Relaxed crystal structures

Mg7FeVMo15O56 (P1), relaxed in r2SCAN+U:
{"group": "P1", "cell": {"a": 8.371, "b": 9.114, "c": 15.859, "alpha": 90, "beta": 97.12, "gamma": 90.19}, "sites": [["Mg", "1a", 0, 0, 0], ["Mg", "1a", 0.0627, 0.4986, 0.5651], ["Mg", "1a", 0.2453, 0.5023, 0.7561], ["Mg", "1a", 0.3106, 0.0104, 0.3138], ["Mg", "1a", 0.4898, 0.9961, 0.5048], ["Mg", "1a", 0.5614, 0.4962, 0.0649], ["Mg", "1a", 0.7442, 0.5111, 0.2538], ["Fe", "1a", 0.821, 0.0117, 0.8158], ["V", "1a", 0.198, 0.1437, 0.837], ["Mo", "1a", 0.1114, 0.8647, 0.4855], ["Mo", "1a", 0.1476, 0.3832, 0.355], ["Mo", "1a", 0.1582, 0.6229, 0.9632], ["Mo", "1a", 0.3628, 0.643, 0.2344], ["Mo", "1a", 0.3994, 0.1233, 0.1043], ["Mo", "1a", 0.4099, 0.8864, 0.7192], ["Mo", "1a", 0.4422, 0.3628, 0.5838], ["Mo", "1a", 0.6175, 0.8629, 0.9853], ["Mo", "1a", 0.6522, 0.3794, 0.8561], ["Mo", "1a", 0.6575, 0.6244, 0.4637], ["Mo", "1a", 0.6905, 0.1426, 0.3319], ["Mo", "1a", 0.8691, 0.6424, 0.7388], ["Mo", "1a", 0.8937, 0.1259, 0.6028], ["Mo", "1a", 0.9064, 0.885, 0.21], ["Mo", "1a", 0.9436, 0.3634, 0.0846], ["O", "1a", 0.0103, 0.4971, 0.0054], ["O", "1a", 0.0254, 0.0735, 0.8801], ["O", "1a", 0.0273, 0.5756, 0.6844], ["O", "1a", 0.0421, 0.9972, 0.565], ["O", "1a", 0.0997, 0.9307, 0.2538], ["O", "1a", 0.1014, 0.3383, 0.1616], ["O", "1a", 0.1112, 0.8033, 0.9828], ["O", "1a", 0.1368, 0.5947, 0.8533], ["O", "1a", 0.1592, 0.3017, 0.7868], ["O", "1a", 0.1585, 0.697, 0.5334], ["O", "1a", 0.1629, 0.4112, 0.4645], ["O", "1a", 0.1964, 0.2028, 0.3354], ["O", "1a", 0.2042, 0.6666, 0.1576], ["O", "1a", 0.2043, 0.0765, 0.0654], ["O", "1a", 0.2687, 0.0109, 0.7604], ["O", "1a", 0.2743, 0.9315, 0.4334], ["O", "1a", 0.2807, 0.4331, 0.6352], ["O", "1a", 0.2961, 0.5113, 0.3149], ["O", "1a", 0.3425, 0.1666, 0.9137], ["O", "1a", 0.3528, 0.5778, 0.0046], ["O", "1a", 0.3568, 0.7055, 0.7366], ["O", "1a", 0.3934, 0.1951, 0.5358], ["O", "1a", 0.3935, 0.9148, 0.6091], ["O", "1a", 0.4065, 0.812, 0.2818], ["O", "1a", 0.4185, 0.0961, 0.2142], ["O", "1a", 0.4465, 0.3046, 0.0858], ["O", "1a", 0.4595, 0.8354, 0.9094], ["O", "1a", 0.4627, 0.4305, 0.8122], ["O", "1a", 0.5116, 0.4936, 0.5034], ["O", "1a", 0.5265, 0.5772, 0.1829], ["O", "1a", 0.5291, 0.0744, 0.3848], ["O", "1a", 0.5473, 0.9942, 0.0642], ["O", "1a", 0.6012, 0.336, 0.6601], ["O", "1a", 0.6101, 0.9293, 0.7614], ["O", "1a", 0.6058, 0.8031, 0.4855], ["O", "1a", 0.6433, 0.5996, 0.3539], ["O", "1a", 0.6457, 0.3132, 0.2868], ["O", "1a", 0.6618, 0.6938, 0.0321], ["O", "1a", 0.6648, 0.4071, 0.9652], ["O", "1a", 0.7026, 0.0836, 0.5556], ["O", "1a", 0.7088, 0.6651, 0.6636], ["O", "1a", 0.7009, 0.1968, 0.8356], ["O", "1a", 0.7598, 0.013, 0.2508], ["O", "1a", 0.7798, 0.9304, 0.9305], ["O", "1a", 0.7792, 0.4294, 0.1356], ["O", "1a", 0.8011, 0.5085, 0.8178], ["O", "1a", 0.8507, 0.5803, 0.508], ["O", "1a", 0.8511, 0.1664, 0.4077], ["O", "1a", 0.8572, 0.7049, 0.2308], ["O", "1a", 0.8905, 0.9111, 0.1], ["O", "1a", 0.8992, 0.1955, 0.0357], ["O", "1a", 0.8955, 0.0947, 0.712], ["O", "1a", 0.9127, 0.8153, 0.7847], ["O", "1a", 0.9454, 0.3062, 0.5854], ["O", "1a", 0.953, 0.8374, 0.409], ["O", "1a", 0.9545, 0.4299, 0.3119]]}
